Relaxed crystal structures

Np2Ir3Ga (P63/mmc), relaxed in r2SCAN:
{"group": "P6_3/mmc", "cell": {"a": 5.545, "c": 8.075}, "sites": [["Np", "4f", "1/3", "2/3", 0.0656], ["Ir", "6h", 0.831, 0.662, 0.25], ["Ga", "2a", 0, 0, 0]]}

Gd2OsAg (P4/mmm), relaxed in r2SCAN:
{"group": "P4/mmm", "cell": {"a": 3.424, "c": 7.626}, "sites": [["Gd", "2g", 0, 0, 0.2217], ["Os", "1c", 0.5, 0.5, 0], ["Ag", "1d", 0.5, 0.5, 0.5]]}

Gd2OsAg (Fm-3m), relaxed in r2SCAN:
{"group": "Fm-3m", "cell": {"a": 7.037}, "sites": [["Gd", "8c", 0.25, 0.25, 0.25], ["Os", "4a", 0, 0, 0], ["Ag", "4b", 0.5, 0.5, 0.5]]}

FeCo3Ge (Cmcm), relaxed in r2SCAN:
{"group": "Cmcm", "cell": {"a": 4.002, "b": 14.262, "c": 4.012}, "sites": [["Fe", "4c", 0, 0.1481, 0.25], ["Co", "4c", 0, 0.55, 0.25], ["Co", "4c", 0, 0.7499, 0.25], ["Co", "4c", 0, 0.9496, 0.25], ["Ge", "4c", 0, 0.3491, 0.25]]}

Fe5Pt (Cmmm), relaxed in r2SCAN:
{"group": "Cmmm", "cell": {"a": 4.123, "b": 8.865, "c": 4.116}, "sites": [["Fe", "2a", 0, 0, 0], ["Fe", "4i", 0, 0.3279, 0], ["Fe", "4j", 0, 0.17, 0.5], ["Pt", "2c", 0.5, 0, 0.5]]}

Nb2Mn3Al (P63/mmc), relaxed in r2SCAN:
{"group": "P6_3/mmc", "cell": {"a": 4.978, "c": 8.262}, "sites": [["Nb", "4f", "1/3", "2/3", 0.0651], ["Mn", "6h", 0.8282, 0.6564, 0.25], ["Al", "2a", 0, 0, 0]]}
